Relaxed point defects in AgMg2GaTe4 (I-42m)

Each is one defect in a periodic cell, named by the atoms that it adds and removes. Nearby atoms may have rearranged, and its site needn't be the most stable one. Unless it was free, the lattice is the bulk crystal's, which may come from another functional.

Mg in place of one Ag atom (Ag5Ga6Mg13Te24, charge +1), relaxed in r2SCAN+rVV10:
48
Lattice="3.2016 -9.6048 -6.1992 3.2016 9.6048 -6.1992 9.6048 -3.2016 6.1992" pbc="T T T"
Mg 6.387 -3.213 -9.269
Te 7.925 -4.892 -7.697
Te 11.273 -1.552 -7.703
Te 4.876 -1.527 -7.694
Te 7.929 1.523 -7.686
Te 4.861 4.865 -7.703
Ga 6.416 -6.386 -6.156
Ag 9.583 -3.204 -6.199
Ga 6.4 -0.004 -6.187
Mg 3.2 9.6 -6.199
Te 7.941 -7.94 -4.699
Te 4.863 -4.869 -4.698
Te 11.27 -4.868 -4.702
Te 7.929 -1.529 -4.698
Te 14.332 -1.535 -4.7
Te 4.875 1.53 -4.698
Te 11.277 1.509 -4.708
Te 7.918 4.874 -4.703
Te 4.877 7.928 -4.7
Mg 6.417 -9.583 -3.076
Mg 3.224 -6.398 -3.078
Mg 9.602 -6.398 -3.094
Mg 6.409 -3.202 -3.101
Mg 12.788 -3.224 -3.073
Mg 3.213 -0.023 -3.128
Mg 9.607 -0.015 -3.101
Mg 6.402 3.192 -3.097
Te 11.137 -8.078 -1.501
Te 8.07 -4.734 -1.5
Te 4.736 -1.668 -1.5
Te 11.135 -1.673 -1.498
Te 1.673 1.667 -1.499
Te 8.095 1.678 -1.507
Te 11.134 4.725 -1.504
Ga 9.586 -9.595 -0.04
Ag 6.404 -6.401 -0.001
Ag 12.804 -6.397 -0.008
Ga 3.22 -3.222 -0.041
Ga 9.6 -3.203 -0.017
Ag 6.415 0.008 -0.013
Ag 12.804 -0.012 0
Ga 9.584 3.186 0.035
Te 11.126 -4.728 1.488
Te 8.08 -1.674 1.486
Te 11.145 1.672 1.5
Mg 9.621 -6.423 3.064
Mg 6.396 -3.186 3.063
Mg 9.587 0.01 3.076

Ga in place of one Te atom (Ag6Ga7Mg12Te23, charge +3), relaxed in r2SCAN+rVV10:
48
Lattice="3.2016 -9.6048 -6.1992 3.2016 9.6048 -6.1992 9.6048 -3.2016 6.1992" pbc="T T T"
Mg 6.461 -3.328 -9.298
Te 5.103 4.654 -7.858
Te 7.957 -4.95 -7.678
Te 11.167 -1.687 -7.712
Te 4.889 -1.597 -7.744
Ga 12.686 -0.175 -6.26
Ga 6.447 -6.442 -6.177
Ag 9.608 -3.396 -6.13
Ag 3.311 -3.162 -6.072
Ag 15.924 -3.136 -6.145
Ga 6.028 -0.408 -5.789
Te 11.239 1.5 -4.768
Te 4.789 7.844 -4.797
Te 8.046 -1.527 -4.723
Te 4.785 1.526 -4.7
Te 7.816 4.793 -4.705
Te 8.005 -7.812 -4.566
Te 11.356 -4.896 -4.61
Te 14.311 -1.459 -4.634
Te 5.025 -4.929 -4.499
Mg 6.807 -10.002 -3.601
Mg 9.589 6.244 -3.081
Mg 6.522 -3.071 -2.99
Mg 12.786 -3.14 -3.031
Mg 3.18 -0.029 -2.988
Mg 9.625 0.044 -3.007
Mg 6.417 3.063 -3.02
Mg 12.705 3.123 -2.962
Mg 9.753 -6.379 -2.948
Ga 4.627 -6.453 -1.926
Te 8.145 -4.7 -1.468
Te 11.089 -1.713 -1.433
Te 4.78 -1.642 -1.399
Te 1.678 1.643 -1.388
Te 8.063 1.605 -1.38
Te 11.122 4.689 -1.397
Te 11.191 -8.166 -1.349
Ga 3.18 -3.236 -0.078
Ag 12.805 0.045 -0.142
Ag 6.448 -6.254 0.033
Ga 9.615 -3.221 0.138
Ga 9.61 3.143 0.078
Ag 6.408 -0.007 0.208
Te 11.178 1.596 1.503
Te 11.125 -4.832 1.637
Te 8.074 -1.741 1.642
Mg 11.824 -8.384 1.69
Mg 9.674 -0.05 3.149

Ga in place of one Te atom (Ag6Ga7Mg12Te23, charge -3), relaxed in r2SCAN+rVV10:
48
Lattice="3.2016 -9.6048 -6.1992 3.2016 9.6048 -6.1992 9.6048 -3.2016 6.1992" pbc="T T T"
Te 7.889 -0.69 -10.017
Mg 6.433 -2.885 -9.188
Ga 7.455 1.438 -8.084
Te 11.262 -1.6 -7.897
Te 7.975 -4.822 -7.835
Te 4.792 4.935 -7.725
Te 4.661 -1.612 -7.507
Ag 9.465 2.573 -6.874
Ga 6.461 -6.334 -6.251
Ga 12.705 -0.135 -6.27
Ga 6.485 0.066 -6.334
Ag 9.577 -3.139 -6.245
Ag 3.273 3.208 -6.179
Ag 3.275 -9.546 -6.093
Ga 6.049 6.443 -5.582
Te 8.116 -7.836 -4.853
Te 8.161 4.505 -4.927
Te 11.173 1.458 -4.824
Te 4.911 -4.859 -4.717
Te 11.357 -4.772 -4.749
Te 14.279 -1.471 -4.74
Te 7.881 -1.607 -4.645
Te 4.87 1.479 -4.634
Mg 9.584 6.177 -3.252
Mg 9.671 -6.283 -3.172
Mg 6.517 3.174 -3.188
Mg 3.069 -6.281 -3.124
Mg 9.6 -0.084 -3.134
Mg 12.693 3.074 -3.128
Mg 6.354 -3.186 -2.975
Mg 12.901 -3.176 -3.031
Mg 3.296 -0.08 -3.022
Mg 6.784 -8.892 -2.624
Te 11.036 -8.141 -1.576
Te 8.069 -4.815 -1.462
Te 11.15 -1.674 -1.452
Te 1.717 1.682 -1.51
Te 8.174 1.666 -1.477
Te 4.61 -1.804 -1.358
Te 11.225 4.775 -1.449
Ag 6.441 -0.122 -0.16
Ga 9.608 -3.249 0.002
Ga 9.694 3.222 0.025
Ag 12.594 -6.544 0.087
Te 8.096 -1.699 1.52
Te 11.069 -4.748 1.599
Te 11.256 1.777 1.579
Mg 9.66 0.026 3.081

Ga in place of one Te atom (Ag6Ga7Mg12Te23, charge +2, atomic moments summing to 0.6 μB), relaxed in r2SCAN+rVV10:
48
Lattice="3.2016 -9.6048 -6.1992 3.2016 9.6048 -6.1992 9.6048 -3.2016 6.1992" pbc="T T T"
Mg 6.394 -3.193 -9.267
Te 11.165 -1.685 -7.786
Te 5.096 4.535 -7.837
Te 7.925 -4.838 -7.666
Te 4.92 -1.477 -7.655
Ga 7.461 2.535 -7.252
Ga 12.692 -0.182 -6.319
Ga 6.451 -6.403 -6.209
Ga 6.347 0.228 -6.206
Ag 9.516 -3.217 -6.077
Ag 3.549 -3.162 -5.895
Te 4.81 7.829 -4.852
Te 7.928 -1.36 -4.768
Te 11.227 1.442 -4.781
Te 8.079 -7.809 -4.662
Te 11.27 -4.845 -4.655
Te 14.274 -1.518 -4.696
Te 7.8 4.764 -4.695
Te 4.722 1.562 -4.604
Te 5.055 -5.072 -4.433
Mg 6.892 -10.019 -3.748
Mg 6.484 -3.062 -3.142
Mg 9.63 6.239 -3.109
Mg 12.792 -3.206 -3.032
Mg 3.175 -0.093 -3.013
Mg 9.61 -0.038 -3.033
Mg 12.703 3.036 -2.978
Mg 6.32 3.102 -2.97
Mg 9.739 -6.375 -2.943
Te 8.114 -4.663 -1.508
Te 4.786 -1.694 -1.426
Te 11.14 -1.704 -1.419
Te 1.707 1.648 -1.433
Te 8.077 1.621 -1.442
Te 11.127 4.649 -1.427
Te 11.209 -8.13 -1.312
Ga 3.175 -3.294 -0.131
Ag 12.737 -12.751 -0.019
Ag 12.766 0.066 0.001
Ag 6.52 -6.239 0.086
Ga 9.654 -3.258 0.086
Ag 6.457 -0.044 0.141
Ga 9.548 3.173 0.076
Te 11.118 1.678 1.548
Te 11.124 -4.905 1.619
Te 8.118 -1.759 1.606
Mg 11.922 -8.495 1.698
Mg 9.653 -0.032 3.162

Ga in place of one Te atom (Ag6Ga7Mg12Te23, charge -2, atomic moments summing to 0.5 μB), relaxed in r2SCAN+rVV10:
48
Lattice="3.2016 -9.6048 -6.1992 3.2016 9.6048 -6.1992 9.6048 -3.2016 6.1992" pbc="T T T"
Te 7.857 -0.651 -10.006
Mg 6.431 -2.9 -9.209
Te 7.98 -4.813 -7.851
Ga 7.547 1.214 -7.942
Te 11.296 -1.578 -7.847
Te 4.854 4.859 -7.722
Te 4.624 -1.658 -7.523
Ag 9.399 2.68 -6.884
Ga 6.476 -6.325 -6.273
Ag 9.572 -3.136 -6.258
Ga 6.319 -0.003 -6.257
Ga 12.735 -0.098 -6.227
Ag 3.23 3.197 -6.209
Ag 3.224 -9.507 -6.115
Ga 6.048 6.475 -5.626
Te 8.14 -7.814 -4.87
Te 11.135 1.508 -4.873
Te 8.124 4.564 -4.923
Te 11.368 -4.756 -4.772
Te 4.939 -4.859 -4.715
Te 7.868 -1.576 -4.678
Te 14.305 -1.444 -4.664
Te 4.819 1.49 -4.621
Mg 9.709 -6.274 -3.183
Mg 9.583 -0.048 -3.15
Mg 6.514 3.173 -3.191
Mg 9.605 6.187 -3.231
Mg 3.236 -6.321 -3.089
Mg 12.734 3.036 -3.126
Mg 6.361 -3.157 -2.983
Mg 12.874 -3.18 -3.029
Mg 3.256 -0.091 -3.01
Mg 6.859 -8.885 -2.668
Te 11.048 -8.145 -1.576
Te 8.073 -4.805 -1.503
Te 11.109 -1.683 -1.477
Te 1.711 1.689 -1.499
Te 8.16 1.675 -1.477
Te 11.256 4.749 -1.459
Te 4.604 -1.798 -1.364
Ag 6.446 -0.13 -0.166
Ga 9.591 -3.254 0.009
Ga 9.697 3.226 0.013
Ag 12.582 -6.577 0.115
Te 8.091 -1.7 1.516
Te 11.064 -4.76 1.593
Te 11.253 1.775 1.56
Mg 9.666 0.023 3.069

Ga in place of one Ag atom (Ag5Ga7Mg12Te24, charge +2), relaxed in r2SCAN+rVV10:
48
Lattice="3.2016 -9.6048 -6.1992 3.2016 9.6048 -6.1992 9.6048 -3.2016 6.1992" pbc="T T T"
Mg 6.448 3.175 -9.252
Mg 6.352 -3.194 -9.247
Te 7.858 -4.933 -7.702
Te 11.231 -1.582 -7.717
Te 4.873 -1.524 -7.657
Te 4.859 4.856 -7.708
Te 7.933 1.533 -7.622
Ag 9.524 -3.233 -6.216
Ag 3.211 3.175 -6.199
Ga 6.386 -6.402 -6.094
Ga 6.392 -0.004 -6.143
Ag 9.608 3.222 -6.145
Te 14.4 -1.617 -4.772
Te 4.792 8.012 -4.76
Te 7.951 -7.96 -4.711
Te 4.834 -4.874 -4.675
Te 11.255 -4.858 -4.709
Te 7.926 -1.541 -4.681
Te 4.863 1.537 -4.661
Te 11.325 1.477 -4.703
Te 7.876 4.93 -4.683
Mg 6.396 -9.538 -3.059
Mg 9.589 -6.396 -3.096
Mg 12.8 -3.265 -3.069
Mg 6.411 -3.216 -3.09
Mg 3.205 -0.057 -3.136
Mg 9.627 -0.032 -3.113
Mg 6.398 3.206 -3.082
Te 11.143 -8.084 -1.523
Te 8.062 -4.749 -1.486
Te 11.166 -1.675 -1.515
Te 4.763 -1.637 -1.501
Te 8.176 1.742 -1.543
Te 11.211 4.796 -1.455
Te 1.595 1.589 -1.444
Ga 9.574 -9.608 -0.11
Ga 3.222 -3.195 -0.097
Ag 6.475 0.072 -0.064
Ag 12.795 -6.413 -0.011
Ga 9.616 -3.208 -0.045
Ga 9.607 3.193 0.099
Te 8.088 -1.66 1.433
Te 11.132 -4.729 1.464
Te 11.169 1.655 1.518
Mg 9.663 -6.419 3.046
Mg 6.414 -3.137 3.037
Mg 9.561 -0.009 3.058
Ga 9.596 -3.206 6.183

Ga in place of one Mg atom (Ag16Ga17Mg31Te64, charge +1), relaxed in r2SCAN+rVV10:
128
Lattice="0 -12.8064 -12.3984 -12.8064 0 -12.3984 12.8064 0 -12.3984" pbc="T T T"
Te 1.461 -11.21 -32.555
Ga -0.067 -12.794 -30.994
Te -1.552 -11.261 -29.487
Te 4.865 -11.27 -29.517
Te 1.543 -7.957 -29.492
Mg 3.201 -12.797 -27.898
Mg -0.006 -9.605 -27.872
Mg 6.41 -9.617 -27.887
Mg -3.204 -6.415 -27.897
Te -4.74 -11.13 -26.29
Te 1.668 -11.14 -26.294
Te 8.115 -11.136 -26.261
Te -1.681 -8.077 -26.289
Te 4.729 -8.089 -26.297
Te 1.668 -4.736 -26.299
Ga -9.625 -9.676 -24.795
Ga -3.205 -9.61 -24.791
Ga 3.191 -9.608 -24.8
Ag -6.403 -6.405 -24.791
Ag -0.003 -6.407 -24.782
Ag 6.385 -6.399 -24.794
Ga -3.202 -3.206 -24.796
Ag 0.007 -0.012 -24.759
Te -8.075 -11.144 -23.287
Te -1.678 -11.133 -23.296
Te 4.718 -11.138 -23.306
Te -4.731 -8.076 -23.303
Te 1.671 -8.081 -23.301
Te 8.065 -8.076 -23.296
Te -1.68 -4.734 -23.298
Te 4.726 -4.732 -23.291
Te 1.673 -1.696 -23.293
Te 11.203 -11.072 -23.248
Mg -6.387 -9.604 -21.697
Mg -0.002 -9.606 -21.695
Mg 6.378 -9.612 -21.7
Ga 12.799 -9.613 -21.697
Mg -9.609 -6.41 -21.681
Mg -3.203 -6.411 -21.694
Mg 3.194 -6.41 -21.698
Mg 0.001 -3.227 -21.695
Mg 6.404 -3.209 -21.689
Mg -3.2 0 -21.669
Te 11.335 -8.014 -20.153
Te -4.874 -11.284 -20.098
Te 1.527 -11.279 -20.095
Te 7.918 -11.279 -20.109
Te -7.926 -7.934 -20.111
Te -1.53 -7.934 -20.094
Te 4.87 -7.933 -20.095
Te -4.881 -4.877 -20.104
Te 1.529 -4.882 -20.09
Te 7.948 -4.894 -20.092
Te -1.536 -1.542 -20.099
Te 4.855 -1.526 -20.091
Ga -6.406 -12.805 -18.605
Ag -9.608 -9.598 -18.62
Ag -3.205 -9.604 -18.589
Ag 3.196 -9.608 -18.585
Ag 9.59 -9.615 -18.608
Ga -12.744 -6.424 -18.604
Ga -6.405 -6.399 -18.599
Ga -0.006 -6.406 -18.599
Ga 6.398 -6.411 -18.6
Ag -9.601 -3.194 -18.583
Ag -3.218 -3.215 -18.576
Ag 3.195 -3.214 -18.573
Ag 9.601 -3.199 -18.578
Te -1.532 -11.282 -17.104
Te 4.873 -11.28 -17.098
Te -4.885 -7.936 -17.103
Te 1.526 -7.931 -17.102
Te 7.929 -7.944 -17.107
Te -7.936 -4.877 -17.104
Te -1.525 -4.872 -17.101
Te 4.877 -4.888 -17.09
Te 11.279 -4.922 -17.14
Te -4.88 -1.528 -17.101
Te 1.522 -1.49 -17.135
Te 7.924 -1.522 -17.096
Mg -0.001 -9.611 -15.518
Mg 6.385 -9.604 -15.482
Mg -9.594 -6.403 -15.491
Mg -3.216 -6.393 -15.514
Mg 3.188 -6.408 -15.492
Mg -6.406 -3.205 -15.501
Mg 0.002 -3.193 -15.508
Mg 6.401 -3.203 -15.496
Mg 12.796 -3.219 -15.511
Mg -9.601 -0.02 -15.51
Mg -3.221 -0.007 -15.484
Te 1.652 -11.162 -13.907
Te -1.656 -8.057 -13.914
Te 4.684 -8.085 -13.855
Te -4.737 -4.735 -13.897
Te 1.659 -4.738 -13.883
Te 8.079 -4.731 -13.902
Te -8.078 -1.679 -13.896
Te -1.674 -1.675 -13.899
Te 4.721 -1.676 -13.902
Te 11.141 -1.673 -13.885
Ga -3.189 -9.541 -12.407
Ag -0.017 -6.398 -12.363
Ga -9.599 -3.217 -12.406
Ga -3.213 -3.2 -12.41
Ga 3.191 -3.198 -12.395
Ag -6.4 -0.013 -12.391
Ag -0.009 0.001 -12.383
Ag 6.396 -0.002 -12.388
Te -1.681 -4.717 -10.89
Te 4.712 -4.744 -10.905
Te -4.731 -1.682 -10.896
Te 1.67 -1.672 -10.899
Te 8.09 -1.659 -10.902
Te 1.59 -8.148 -10.847
Mg -3.201 -6.41 -9.326
Mg -0.009 -3.184 -9.297
Mg 6.4 -3.201 -9.307
Mg -9.611 -0.014 -9.323
Mg -3.2 -0.003 -9.301
Mg 3.197 0 -9.295
Te 1.531 -4.872 -7.71
Te -1.534 -1.528 -7.691
Te 4.875 -1.529 -7.702
Ga 0 0 -6.203
Ga 6.397 -0.005 -6.197
Te 1.516 -1.537 -4.704
Mg -3.193 -0.005 -3.099

One Ag vacancy (Ag15Ga16Mg32Te64, charge -1), relaxed in r2SCAN+rVV10:
127
Lattice="0 -12.8064 -12.3984 -12.8064 0 -12.3984 12.8064 0 -12.3984" pbc="T T T"
Te 1.528 -11.279 -32.532
Ag 3.189 -9.615 -31.01
Te -1.522 -11.284 -29.516
Te 4.872 -11.277 -29.507
Te 1.528 -7.934 -29.507
Mg -3.2 -12.801 -27.906
Mg -0.004 -9.607 -27.906
Mg 6.411 -9.618 -27.891
Mg 3.19 -6.397 -27.892
Te -4.732 -11.135 -26.297
Te 1.675 -11.133 -26.301
Te 8.087 -11.128 -26.297
Te -1.672 -8.076 -26.297
Te 4.728 -8.079 -26.304
Te 1.678 -4.723 -26.298
Ga -3.207 -9.602 -24.8
Ga 3.204 -9.602 -24.799
Ga 9.641 -9.639 -24.756
Ag -6.405 -6.401 -24.789
Ag -0.002 -6.386 -24.784
Ag 6.403 -6.403 -24.789
Ga 3.164 -3.167 -24.758
Te 11.222 -11.22 -23.433
Te 1.584 -1.585 -23.435
Te -8.093 -11.123 -23.299
Te -1.677 -11.131 -23.296
Te 4.73 -11.132 -23.298
Te -4.73 -8.079 -23.294
Te 1.674 -8.077 -23.299
Te 8.08 -8.079 -23.304
Te -1.683 -4.721 -23.294
Te 4.726 -4.727 -23.305
Mg 9.651 -12.752 -21.762
Mg 12.756 -9.647 -21.766
Mg 0.053 -3.158 -21.766
Mg 3.157 -0.054 -21.767
Mg 3.2 -12.801 -21.688
Mg -6.412 -9.619 -21.706
Mg 0.003 -9.606 -21.69
Mg 6.411 -9.599 -21.698
Mg -3.192 -6.399 -21.702
Mg 3.208 -6.398 -21.698
Mg 9.6 -6.409 -21.697
Mg 6.397 -3.207 -21.699
Te -4.873 -11.276 -20.092
Te 1.523 -11.282 -20.082
Te 7.937 -11.285 -20.111
Te -7.93 -7.931 -20.105
Te -1.531 -7.937 -20.09
Te 4.873 -7.935 -20.092
Te 11.287 -7.937 -20.112
Te -4.876 -4.877 -20.102
Te 1.521 -4.87 -20.113
Te 7.935 -4.871 -20.092
Te -1.527 -1.529 -20.131
Te 4.87 -1.52 -20.113
Ga 6.402 -12.798 -18.6
Ag -3.194 -9.616 -18.564
Ag 3.197 -9.605 -18.57
Ag 9.605 -9.603 -18.598
Ga -6.405 -6.403 -18.602
Ga 0.006 -6.402 -18.601
Ga 6.403 -6.402 -18.6
Ga 12.799 -6.402 -18.6
Ag -9.618 -3.189 -18.564
Ag -3.192 -3.189 -18.609
Ag 3.198 -3.198 -18.599
Ag 9.606 -3.197 -18.569
Ga 0 0.001 -18.642
Ga 6.402 -0.006 -18.601
Te -1.529 -11.28 -17.067
Te 4.87 -11.287 -17.085
Te -4.88 -7.928 -17.097
Te 1.517 -7.932 -17.086
Te 7.932 -7.93 -17.104
Te -7.93 -4.878 -17.098
Te -1.529 -4.872 -17.108
Te 4.875 -4.871 -17.106
Te 11.288 -4.87 -17.084
Te -4.874 -1.528 -17.107
Te 1.522 -1.52 -17.115
Te 7.934 -1.517 -17.084
Mg 6.398 -9.6 -15.5
Mg -3.191 -6.41 -15.494
Mg 3.207 -6.406 -15.501
Mg 9.601 -6.397 -15.498
Mg -6.412 -3.189 -15.494
Mg 0.004 -3.199 -15.508
Mg 6.409 -3.206 -15.497
Mg 3.202 -0.004 -15.506
Mg 3.154 -12.752 -15.433
Mg 0.048 -9.645 -15.436
Mg 12.754 -3.157 -15.428
Mg 9.649 -0.052 -15.429
Te -1.679 -8.084 -13.901
Te 4.732 -8.073 -13.899
Te -4.729 -4.727 -13.907
Te 1.673 -4.729 -13.9
Te 8.075 -4.731 -13.895
Te -8.091 -1.678 -13.904
Te -1.674 -1.673 -13.903
Te 4.734 -1.671 -13.896
Te 1.593 -11.205 -13.769
Te 11.209 -1.596 -13.762
Ga 3.169 -9.63 -12.445
Ag -0.001 -6.417 -12.389
Ga -3.206 -3.202 -12.402
Ga 3.204 -3.202 -12.399
Ga 9.633 -3.172 -12.438
Ag -6.429 0.001 -12.389
Ag -0.001 0.001 -12.388
Ag 6.424 0 -12.382
Te 1.68 -8.083 -10.9
Te -1.676 -4.728 -10.902
Te 4.726 -4.726 -10.894
Te -4.734 -1.672 -10.904
Te 1.675 -1.674 -10.896
Te 8.09 -1.681 -10.892
Mg 3.189 -6.409 -9.305
Mg -0.005 -3.2 -9.291
Mg 6.409 -3.19 -9.303
Mg -3.203 -0.005 -9.293
Te 1.529 -4.871 -7.692
Te -1.526 -1.524 -7.685
Te 4.871 -1.53 -7.691
Ga -0.003 0 -6.163
Te 1.523 -1.525 -4.668

Mg in place of one Ga atom (Ag16Ga15Mg33Te64, charge -1), relaxed in r2SCAN+rVV10:
128
Lattice="0 -12.8064 -12.3984 -12.8064 0 -12.3984 12.8064 0 -12.3984" pbc="T T T"
Ag 0.001 -12.798 -37.168
Te 1.6 -11.205 -32.56
Ga -6.376 -12.798 -31.001
Mg 0.005 -12.804 -31.004
Ga 6.39 -12.803 -31
Ag -3.184 -9.597 -30.98
Ag 3.203 -9.6 -30.967
Ga 0.003 -6.412 -30.999
Te 4.875 -11.289 -29.482
Te 1.518 -7.929 -29.481
Te -1.578 -11.217 -29.424
Mg -3.199 -12.755 -27.882
Mg -0.041 -9.601 -27.878
Mg 6.401 -9.608 -27.899
Mg 3.199 -6.405 -27.897
Te -4.754 -11.121 -26.27
Te 1.685 -11.128 -26.308
Te 8.085 -11.125 -26.3
Te 4.733 -8.074 -26.295
Te -1.678 -8.049 -26.266
Te 1.681 -4.72 -26.301
Ag 0.004 -12.8 -24.802
Ag 6.403 -12.777 -24.784
Ga -3.215 -9.588 -24.795
Ga 3.197 -9.611 -24.809
Ag -6.404 -6.4 -24.787
Ag 0.027 -6.401 -24.784
Ag 6.405 -6.397 -24.784
Te -8.05 -11.117 -23.333
Te -1.676 -11.124 -23.307
Te 4.728 -11.121 -23.291
Te 11.131 -11.123 -23.286
Te -4.736 -8.067 -23.283
Te 1.685 -8.08 -23.294
Te 8.081 -8.075 -23.302
Te -1.682 -4.751 -23.332
Te 4.727 -4.722 -23.302
Te 1.679 -1.671 -23.288
Mg -3.202 -12.796 -21.701
Mg -9.602 -12.748 -21.713
Mg -12.75 -9.601 -21.711
Mg -6.411 -9.599 -21.69
Mg -0.005 -9.597 -21.7
Mg 6.417 -9.608 -21.692
Mg -9.602 -6.415 -21.689
Mg -3.199 -6.393 -21.695
Mg 3.198 -6.392 -21.694
Mg -6.395 -3.199 -21.695
Mg -0.049 -3.198 -21.715
Mg -3.201 -0.047 -21.714
Te -1.592 -1.591 -20.166
Te -4.875 -11.273 -20.095
Te 1.531 -11.274 -20.101
Te 7.95 -11.28 -20.111
Te -7.931 -7.932 -20.078
Te -1.526 -7.922 -20.094
Te 4.881 -7.925 -20.109
Te 11.294 -7.934 -20.113
Te -4.881 -4.879 -20.091
Te 1.521 -4.86 -20.116
Te 7.932 -4.874 -20.109
Te 4.871 -1.513 -20.116
Ga 0.001 -12.803 -18.602
Ag -3.206 -9.592 -18.583
Ag 3.207 -9.59 -18.587
Ga -6.405 -6.403 -18.601
Ga 0 -6.374 -18.603
Ga 6.405 -6.398 -18.601
Ag -9.592 -3.198 -18.583
Ag -3.214 -3.201 -18.602
Ag 3.2 -3.189 -18.594
Ag 9.602 -3.203 -18.59
Te -1.526 -11.276 -17.1
Te 4.886 -11.272 -17.109
Te -4.879 -7.922 -17.09
Te 1.525 -7.916 -17.107
Te 7.932 -7.923 -17.12
Te -7.924 -4.876 -17.091
Te -1.52 -4.859 -17.092
Te 4.877 -4.871 -17.124
Te 11.28 -4.876 -17.104
Te -4.865 -1.515 -17.088
Te 7.928 -1.526 -17.106
Te 1.59 -1.583 -17.025
Mg 3.21 -12.792 -15.501
Mg 0.01 -9.597 -15.501
Mg 6.419 -9.596 -15.511
Mg -3.192 -6.388 -15.506
Mg 3.208 -6.387 -15.512
Mg 9.607 -6.412 -15.507
Mg -6.392 -3.191 -15.503
Mg 0.049 -3.202 -15.486
Mg 6.396 -3.207 -15.511
Mg 3.212 -0.05 -15.48
Mg 9.604 -0.005 -15.499
Te 1.681 -11.124 -13.896
Te -1.678 -8.077 -13.909
Te 4.74 -8.064 -13.922
Te 1.683 -4.755 -13.872
Te -4.726 -4.725 -13.897
Te 8.071 -4.738 -13.918
Te -8.078 -1.674 -13.906
Te -1.672 -1.673 -13.91
Te 4.762 -1.685 -13.868
Te 11.132 -1.672 -13.893
Ga -3.189 -9.609 -12.392
Ga 3.218 -9.585 -12.41
Ag -0.025 -6.4 -12.39
Ga -9.614 -3.185 -12.393
Ga -3.19 -3.187 -12.411
Ga 3.216 -3.216 -12.397
Ga 9.591 -3.214 -12.41
Ag -6.402 -0.019 -12.387
Te 1.684 -8.048 -10.936
Te -1.679 -4.72 -10.897
Te 4.735 -4.737 -10.883
Te -4.722 -1.676 -10.897
Te 1.682 -1.675 -10.909
Te 8.054 -1.681 -10.933
Mg -3.192 -6.407 -9.296
Mg -6.408 -3.192 -9.297
Mg 0.012 -3.202 -9.302
Mg 3.208 -0.004 -9.3
Te 1.536 -4.873 -7.694
Te -1.525 -1.526 -7.705
Te 4.887 -1.521 -7.696
Te 1.529 -1.522 -4.701
Mg -0.004 -3.2 -3.1
